Relaxed structures: Fm-3m NaI(100) on Fm-3m KBr(100)

1 cell of NaI(100) on 1 of KBr(100), with [01-1] along [011]; the film is strained by +2.6% and +2.6% in the plane and −0.9% along its normal. The learned potential PET-MAD placed the film on the substrate, for up to three pairs of terminations. DFT then relaxed up to 6 Å on each side of the interface, with the rest of the substrate held and the rest of the film rigid, and the same atoms of each slab alone.

The interface (6 Br, 6 I, 6 K and 6 Na atoms), relaxed in r2SCAN+rVV10:
24
Lattice="4.6282 0 0 0 4.6282 0 0 0 50.4" pbc="T T F"
K 2.315 2.314 7.488
Br 0 4.626 7.472
K 0.012 0.008 10.742
Br 2.309 2.313 10.753
Br 0 0 14.023
K 2.314 2.314 14.023
K 0 0 17.296
Br 2.314 2.314 17.296
Br 0.015 0.017 20.551
K 2.335 2.325 20.596
K 0.044 0.009 23.782
Br 2.356 2.324 23.918
Na 2.368 2.309 27.038
I 0.06 4.62 27.133
I 2.378 2.306 30.233
Na 0.073 4.614 30.269
Na 2.39 2.303 33.398
I 0.076 4.617 33.398
I 2.39 2.303 36.561
Na 0.076 4.617 36.561
I 0.077 4.618 39.691
Na 2.405 2.31 39.752
Na 0.083 4.617 42.77
I 2.395 2.301 42.928

The strained slab of Fm-3m NaI(100) alone (6 I and 6 Na atoms), relaxed in r2SCAN+rVV10:
12
Lattice="4.6282 0 0 0 4.6282 0 0 0 30.24" pbc="T T F"
I 0.08 4.615 7.172
Na 2.395 2.3 7.329
Na 0.078 4.616 10.35
I 2.391 2.304 10.41
Na 2.39 2.303 13.539
I 0.076 4.617 13.539
I 2.39 2.303 16.701
Na 0.076 4.617 16.701
I 0.077 4.618 19.831
Na 2.405 2.31 19.892
Na 0.083 4.617 22.911
I 2.395 2.301 23.069
